Relaxed crystal structures

Mn2AuHg (Fm-3m), relaxed in r2SCAN:
{"group": "Fm-3m", "cell": {"a": 6.521}, "sites": [["Mn", "8c", 0.25, 0.25, 0.25], ["Hg", "4a", 0, 0, 0], ["Au", "4b", 0.5, 0.5, 0.5]]}

Mn2AgHg (Fm-3m), relaxed in r2SCAN:
{"group": "Fm-3m", "cell": {"a": 6.521}, "sites": [["Mn", "8c", 0.25, 0.25, 0.25], ["Hg", "4a", 0, 0, 0], ["Ag", "4b", 0.5, 0.5, 0.5]]}
